Relaxed structures: I-42m Cu2HgGeS4(110) on I4/mmm Rb2CaH4(001)

3 cells of Cu2HgGeS4(110) on 6 of Rb2CaH4(001), with [1-11] along [1-10]; the film is strained by +2.2% and −4.1% in the plane and +0.5% along its normal. The learned potential PET-MAD placed the film on the substrate, for up to three pairs of terminations. DFT then relaxed up to 6 Å on each side of the interface, with the rest of the substrate held and the rest of the film rigid, and the same atoms of each slab alone.

The interface (18 Ca, 36 Cu, 18 Ge, 72 H, 18 Hg, 36 Rb and 72 S atoms), relaxed in r2SCAN+rVV10:
270
Lattice="4.459 4.459 0 -13.3771 13.3771 0 0 0 57.6" pbc="T T F"
H 0 4.451 6.514
H -4.459 8.91 6.514
H 0 8.91 6.514
H -8.918 13.369 6.514
H -4.459 13.369 6.514
H -8.918 17.828 6.514
Rb -2.229 6.683 6.61
Rb 2.23 6.684 6.61
Rb -6.689 11.143 6.61
Rb -2.229 11.143 6.61
Rb -11.148 15.601 6.61
Rb -6.688 15.601 6.61
Ca -0.001 0.001 8.806
H 0.004 2.231 8.826
Ca -4.46 4.46 8.806
H -2.232 4.461 8.823
Ca -0.001 4.46 8.806
H 2.227 4.461 8.823
H -4.456 6.69 8.826
H 0.003 6.69 8.826
Ca -8.919 8.919 8.806
H -6.691 8.92 8.823
Ca -4.46 8.919 8.806
H -2.232 8.92 8.823
H -8.915 11.149 8.826
H -4.456 11.149 8.826
H -11.15 13.379 8.823
Ca -8.919 13.378 8.806
H -6.691 13.379 8.823
H -8.915 15.608 8.826
Rb -2.23 2.229 10.98
Rb 2.229 2.229 10.98
Rb -6.689 6.689 10.98
Rb -2.229 6.689 10.98
Rb -11.148 11.148 10.98
Rb -6.689 11.148 10.98
H 0 0 11.103
H -4.459 4.459 11.103
H 0 4.459 11.103
H -8.918 8.918 11.103
H -4.459 8.918 11.103
H -8.918 13.377 11.103
H -2.229 2.229 13.856
H 2.229 2.229 13.856
H -6.688 6.689 13.856
H -2.229 6.689 13.856
H -11.148 11.148 13.856
H -6.689 11.148 13.856
Rb 0 0 13.98
Rb -4.459 4.459 13.98
Rb 0 4.459 13.98
Rb -8.918 8.918 13.98
Rb -4.459 8.918 13.98
Rb -8.918 13.377 13.98
Ca -2.23 2.229 16.158
H 0 2.229 16.158
Ca 2.229 2.229 16.158
H -2.229 4.459 16.158
H 2.229 4.459 16.158
Ca -6.689 6.689 16.158
H -4.459 6.688 16.158
Ca -2.229 6.689 16.158
H 0 6.688 16.158
H -6.689 8.918 16.158
H -2.229 8.918 16.158
Ca -11.148 11.148 16.158
H -8.918 11.148 16.158
Ca -6.689 11.148 16.158
H -4.459 11.148 16.158
H -11.148 13.377 16.158
H -6.689 13.377 16.158
H -8.918 15.607 16.158
Rb 0 0 18.336
Rb -4.459 4.459 18.336
Rb 0 4.459 18.336
Rb -8.918 8.918 18.336
Rb -4.459 8.918 18.336
Rb -8.918 13.377 18.336
H -2.23 2.229 18.46
H 2.229 2.229 18.46
H -6.689 6.689 18.46
H -2.229 6.689 18.46
H -11.148 11.148 18.46
H -6.689 11.148 18.46
H 0 0 21.212
H -4.459 4.459 21.212
H 0 4.459 21.212
H -8.918 8.918 21.212
H -4.459 8.918 21.212
H -8.918 13.377 21.212
Rb -2.229 2.229 21.336
Rb 2.229 2.229 21.336
Rb -6.688 6.689 21.336
Rb -2.229 6.689 21.336
Rb -11.148 11.148 21.336
Rb -6.689 11.148 21.336
H -2.22 9.01 23.234
H 0.046 2.255 23.445
H -2.266 4.475 23.447
Ca -0.022 8.895 23.395
H -11.132 13.28 23.361
Ca -0.002 0.037 23.476
H 2.226 4.472 23.531
H -0.075 6.695 23.455
Ca -8.878 8.921 23.547
Ca -4.428 8.893 23.521
Ca -8.964 13.375 23.472
Ca -0.035 4.484 23.555
H -4.54 6.643 23.571
H -6.697 8.931 23.57
H -8.885 11.156 23.589
H -4.524 11.186 23.613
H -6.702 13.433 23.629
H -8.957 15.577 23.554
H -0.185 7.247 25.255
Rb -6.769 15.663 25.505
H -3.981 8.772 25.609
H -13.128 13.525 25.646
Rb 2.128 2.417 25.829
H 0.032 4.429 25.829
Rb -2.244 10.931 25.813
Rb -6.757 11.481 25.889
Rb -1.765 1.999 26.177
Rb -2.72 6.448 26.171
S -0.125 8.284 26.163
H -9.297 12.883 26.23
H -4.528 13.418 26.231
Cu -8.151 8.73 27.552
Cu -9.719 13.308 27.699
S -5.953 9.194 27.824
S -8.685 15.268 27.803
Cu -0.005 7.324 28.139
Ge -2.896 4.357 29.322
S 3.365 4.99 29.378
S -4.048 6.372 29.396
S -3.911 11.779 29.362
S -7.096 12.364 29.381
S -11.204 13.371 29.397
S -0.872 5.807 29.45
Ge -5.81 10.517 29.517
Ge -8.639 16.573 29.498
Hg -1.94 10.389 29.844
Hg -9.436 11.574 29.76
Hg 1.041 4.375 29.927
S -2.812 3.308 31.343
S -5.818 9.211 31.335
Cu -7.192 13.509 31.346
S -8.741 15.225 31.295
Cu -1.241 1.657 31.367
Cu -0.489 6.933 31.436
Cu -4.18 7.554 31.352
Cu -7.924 8.323 31.393
Cu -10.842 14.349 31.442
S 0.866 2.542 31.643
S -2.129 8.536 31.613
S -9.559 9.953 31.638
Ge 0.985 3.963 33.4
Hg -2.795 4.694 33.399
S 2.916 5.065 33.4
S -0.451 5.698 33.4
S -4.516 6.551 33.4
Ge -1.988 9.908 33.4
Hg -5.768 10.64 33.399
Ge -9.42 11.394 33.4
S -3.424 11.643 33.4
S -7.489 12.497 33.4
S -10.856 13.129 33.4
Hg -8.74 16.585 33.399
S 0.846 2.566 35.154
S -2.127 8.511 35.154
S -9.559 9.997 35.154
Cu -0.511 6.92 35.33
Cu -7.943 8.406 35.33
Cu -10.915 14.352 35.33
Cu -1.252 1.717 35.372
Cu -4.225 7.662 35.372
Cu -7.198 13.607 35.372
S -2.871 3.308 35.548
S -5.843 9.254 35.548
S -8.816 15.199 35.548
Hg 0.921 3.951 37.301
Ge -2.731 4.706 37.301
S 3.264 4.955 37.301
S -0.8 5.808 37.301
S -4.167 6.441 37.301
Hg -2.052 9.897 37.301
Ge -5.704 10.651 37.301
Hg -9.483 11.383 37.301
S -3.773 11.754 37.301
S -7.14 12.386 37.301
S -11.204 13.24 37.301
Ge -8.676 16.597 37.301
S -2.87 3.309 39.056
S -5.843 9.254 39.056
S -8.816 15.2 39.056
Cu -1.254 1.718 39.231
Cu -4.227 7.663 39.231
Cu -7.2 13.608 39.231
Cu -0.509 6.919 39.274
Cu -7.941 8.405 39.274
Cu -10.913 14.351 39.274
S 0.845 2.565 39.449
S -2.127 8.51 39.449
S -9.559 9.997 39.449
Ge 0.985 3.963 41.202
Hg -2.795 4.694 41.202
S 2.916 5.065 41.203
S -0.451 5.698 41.202
S -4.516 6.551 41.203
Ge -1.988 9.908 41.202
Hg -5.768 10.64 41.202
Ge -9.42 11.394 41.202
S -3.424 11.643 41.202
S -7.489 12.497 41.203
S -10.856 13.129 41.202
Hg -8.74 16.585 41.202
S 0.846 2.566 42.957
S -2.127 8.511 42.957
S -9.559 9.997 42.957
Cu -0.511 6.92 43.133
Cu -7.943 8.406 43.133
Cu -10.915 14.352 43.133
Cu -1.252 1.717 43.175
Cu -4.225 7.662 43.175
Cu -7.198 13.607 43.175
S -2.871 3.308 43.351
S -5.843 9.254 43.351
S -8.816 15.199 43.351
Hg 0.921 3.951 45.103
Ge -2.731 4.706 45.104
S 3.264 4.955 45.104
S -0.8 5.808 45.104
S -4.167 6.441 45.104
Hg -2.052 9.897 45.103
Ge -5.704 10.651 45.104
Hg -9.483 11.383 45.103
S -3.773 11.754 45.104
S -7.14 12.386 45.104
S -11.204 13.24 45.104
Ge -8.676 16.597 45.104
S -2.894 3.29 46.834
S -5.867 9.235 46.834
S -8.839 15.181 46.834
Cu -1.183 1.826 46.936
Cu -4.155 7.771 46.936
Cu -7.128 13.717 46.936
Cu -0.525 6.838 47.159
Cu -7.957 8.324 47.159
Cu -10.929 14.27 47.159
S 0.908 2.618 47.306
S -2.064 8.563 47.306
S -9.496 10.05 47.306
Hg -2.516 5.029 48.601
Hg -5.489 10.975 48.601
Hg -8.462 16.92 48.601
S 2.938 5.043 48.848
S -4.494 6.53 48.848
S -7.466 12.475 48.848
Ge 0.977 3.945 49.175
S -0.297 5.798 49.182
Ge -1.996 9.89 49.175
Ge -9.427 11.377 49.175
S -3.27 11.743 49.182
S -10.702 13.23 49.182
Cu -0.523 1.733 50.311
Cu -3.496 7.678 50.311
Cu -6.469 13.624 50.311
S 0.995 2.951 51.095
S -1.978 8.897 51.095
S -9.409 10.383 51.095

The strained slab of I-42m Cu2HgGeS4(110) alone (36 Cu, 18 Ge, 18 Hg and 72 S atoms), relaxed in r2SCAN+rVV10:
144
Lattice="4.459 4.459 0 -13.3771 13.3771 0 0 0 38.4" pbc="T T F"
S -2.714 3.66 7.359
S -5.686 9.606 7.359
S -8.661 15.552 7.359
Cu 0.218 6.895 8.132
Cu -7.213 8.381 8.132
Cu -10.188 14.327 8.132
Ge -2.747 4.649 9.278
S 3.406 5.019 9.278
S -4.026 6.504 9.277
Ge -5.719 10.595 9.278
S -6.998 12.45 9.278
Ge -8.692 16.54 9.278
S -0.787 5.756 9.591
S -3.759 11.701 9.591
S -11.191 13.188 9.591
Hg 1.18 4.254 9.84
Hg -1.792 10.199 9.841
Hg -9.224 11.686 9.841
S -2.806 3.343 11.152
S -5.778 9.288 11.152
S -8.751 15.233 11.152
Cu -1.262 1.615 11.296
Cu -4.235 7.56 11.295
Cu -7.208 13.506 11.295
Cu -0.436 6.982 11.495
Cu -7.868 8.469 11.496
Cu -10.841 14.414 11.495
S 0.829 2.516 11.615
S -2.144 8.461 11.616
S -9.575 9.947 11.616
Ge 0.984 3.939 13.349
Hg -2.795 4.67 13.349
S 2.915 5.041 13.349
S -0.452 5.674 13.349
S -4.516 6.527 13.349
Ge -1.988 9.884 13.349
Hg -5.768 10.616 13.349
Ge -9.42 11.37 13.349
S -3.424 11.619 13.349
S -7.489 12.473 13.349
S -10.856 13.105 13.349
Hg -8.741 16.561 13.349
S 0.845 2.542 15.104
S -2.127 8.487 15.104
S -9.559 9.973 15.104
Cu -1.252 1.693 15.322
Cu -0.511 6.896 15.28
Cu -4.225 7.638 15.322
Cu -7.943 8.382 15.28
Cu -7.198 13.583 15.322
Cu -10.916 14.328 15.28
S -2.871 3.284 15.497
S -5.844 9.229 15.497
S -8.816 15.175 15.497
Hg 0.921 3.927 17.25
Ge -2.731 4.682 17.25
S 3.264 4.931 17.25
S -0.8 5.784 17.251
S -4.168 6.417 17.25
Hg -2.052 9.873 17.25
Ge -5.704 10.627 17.25
Hg -9.484 11.359 17.25
S -3.773 11.73 17.251
S -7.14 12.362 17.25
S -11.205 13.216 17.251
Ge -8.677 16.573 17.25
S -2.87 3.285 19.005
S -5.843 9.23 19.005
S -8.816 15.176 19.005
Cu -1.254 1.694 19.181
Cu -0.509 6.895 19.223
Cu -4.227 7.639 19.181
Cu -7.941 8.381 19.223
Cu -7.2 13.584 19.181
Cu -10.914 14.327 19.223
S 0.845 2.541 19.399
S -2.128 8.486 19.399
S -9.559 9.973 19.399
Ge 0.984 3.939 21.152
Hg -2.795 4.67 21.151
S 2.915 5.041 21.152
S -0.452 5.674 21.152
S -4.516 6.527 21.152
Ge -1.988 9.884 21.152
Hg -5.768 10.616 21.151
Ge -9.42 11.37 21.152
S -3.424 11.619 21.152
S -7.489 12.473 21.152
S -10.856 13.105 21.152
Hg -8.741 16.561 21.151
S 0.845 2.542 22.906
S -2.127 8.487 22.906
S -9.559 9.973 22.906
Cu -1.252 1.693 23.125
Cu -0.511 6.896 23.082
Cu -4.225 7.638 23.125
Cu -7.943 8.382 23.082
Cu -7.198 13.583 23.125
Cu -10.916 14.328 23.082
S -2.871 3.284 23.3
S -5.844 9.229 23.3
S -8.816 15.175 23.3
Hg 0.921 3.927 25.053
Ge -2.731 4.682 25.053
S 3.264 4.931 25.053
S -0.8 5.784 25.053
S -4.168 6.417 25.053
Hg -2.052 9.873 25.053
Ge -5.704 10.627 25.053
Hg -9.484 11.359 25.053
S -3.773 11.73 25.053
S -7.14 12.362 25.053
S -11.205 13.216 25.053
Ge -8.677 16.573 25.053
S -2.894 3.266 26.784
S -5.867 9.211 26.784
S -8.84 15.157 26.784
Cu -1.183 1.802 26.886
Cu -4.156 7.747 26.886
Cu -7.128 13.693 26.886
Cu -0.525 6.814 27.108
Cu -7.957 8.3 27.108
Cu -10.93 14.246 27.108
S 0.908 2.594 27.256
S -2.065 8.539 27.256
S -9.496 10.026 27.256
Hg -2.517 5.005 28.55
Hg -5.489 10.951 28.55
Hg -8.462 16.896 28.55
S 2.938 5.019 28.797
S -4.494 6.505 28.797
S -7.467 12.451 28.797
Ge 0.977 3.921 29.124
S -0.298 5.774 29.131
Ge -1.996 9.866 29.124
Ge -9.428 11.353 29.124
S -3.27 11.719 29.131
S -10.702 13.206 29.131
Cu -0.524 1.709 30.261
Cu -3.496 7.654 30.261
Cu -6.469 13.6 30.261
S 0.995 2.927 31.044
S -1.978 8.873 31.044
S -9.409 10.359 31.044
